Relaxed point defects in As49La4Os12Ir3 (R3)

Each is one defect in a periodic cell, named by the atoms that it adds and removes. Nearby atoms may have rearranged, and its site needn't be the most stable one. Unless it was free, the lattice is the bulk crystal's, which may come from another functional.

One interstitial H atom (As49HIr3La4Os12), relaxed in r2SCAN with the lattice free:
69
Lattice="-6.0947 3.5035 9.9263 -6.1078 -3.5024 -9.9347 -18.3027 -10.5486 0.002" pbc="T T T"
Os -18.311 -10.535 -7.463
As -22.256 -11.778 -7.216
As -19.536 -8.764 -6.244
As -14.31 -7.225 -6.226
As -11.32 -5.098 -6.223
Os -12.205 -7.024 -4.984
Os -3.076 -1.761 -4.995
As -11.295 -2.963 -4.761
As -21.356 -9.848 -4.734
As -16.168 -8.247 -4.733
La -18.308 -10.369 -3.95
As -5.208 -1.582 -3.755
As -13.412 -5.283 -3.721
As -8.248 -3.682 -3.749
As -27.467 -11.244 -2.761
As -19.233 -7.547 -2.765
Os -21.378 -8.788 -2.514
Os -15.251 -8.774 -2.503
Os -12.201 -3.457 -2.505
Os -6.119 -3.521 -2.505
As -23.511 -9.995 -2.248
As -15.215 -6.32 -2.245
As -10.084 -4.78 -2.242
As -20.547 -10.772 -1.366
As -17.369 -8.48 -1.337
As -19.226 -5.429 -1.25
As -16.23 -3.369 -1.226
As -10.768 -1.857 -1.237
As -7.295 -1.766 -1.248
As -26.499 -9.286 -0.29
As -21.414 -7.724 -0.292
As -13.117 -4.09 -0.277
As -18.302 -10.543 -0.036
Os -21.346 -5.291 -0.014
Os -15.259 -5.271 -0.01
Os -6.108 -0.006 -0.013
As -17.4 -6.445 0.228
As -4.023 -1.278 0.228
As -9.027 -2.87 0.262
As -23.209 -8.785 1.205
As -14.312 -7.196 1.203
As -11.283 -5.132 1.201
La -18.291 -3.518 1.214
As -19.629 -8.732 1.3
As -13.128 -2.055 1.305
As -9.964 0.217 1.316
As -20.44 -5.779 2.213
As -15.291 -4.245 2.214
As -6.983 -0.537 2.218
Ir -18.312 -7.022 2.474
Ir -15.268 -1.782 2.473
Ir -9.115 -1.771 2.489
As -11.296 -3.007 2.721
As -3.052 0.715 2.719
As -25.319 -8.961 3.722
As -22.268 -6.869 3.706
As -17.079 -5.256 3.705
La -12.205 -0.015 3.845
As -19.217 -7.581 4.719
As -14.329 -2.282 4.718
As -9.168 -0.708 4.722
Os -21.349 -8.803 4.944
Os -12.199 -3.516 4.94
As -19.211 -5.441 6.205
As -16.187 -3.352 6.202
As -10.984 -1.769 6.184
As -8.353 1.202 7.173
H -6.295 1.663 7.391
La -18.3 -3.562 8.669
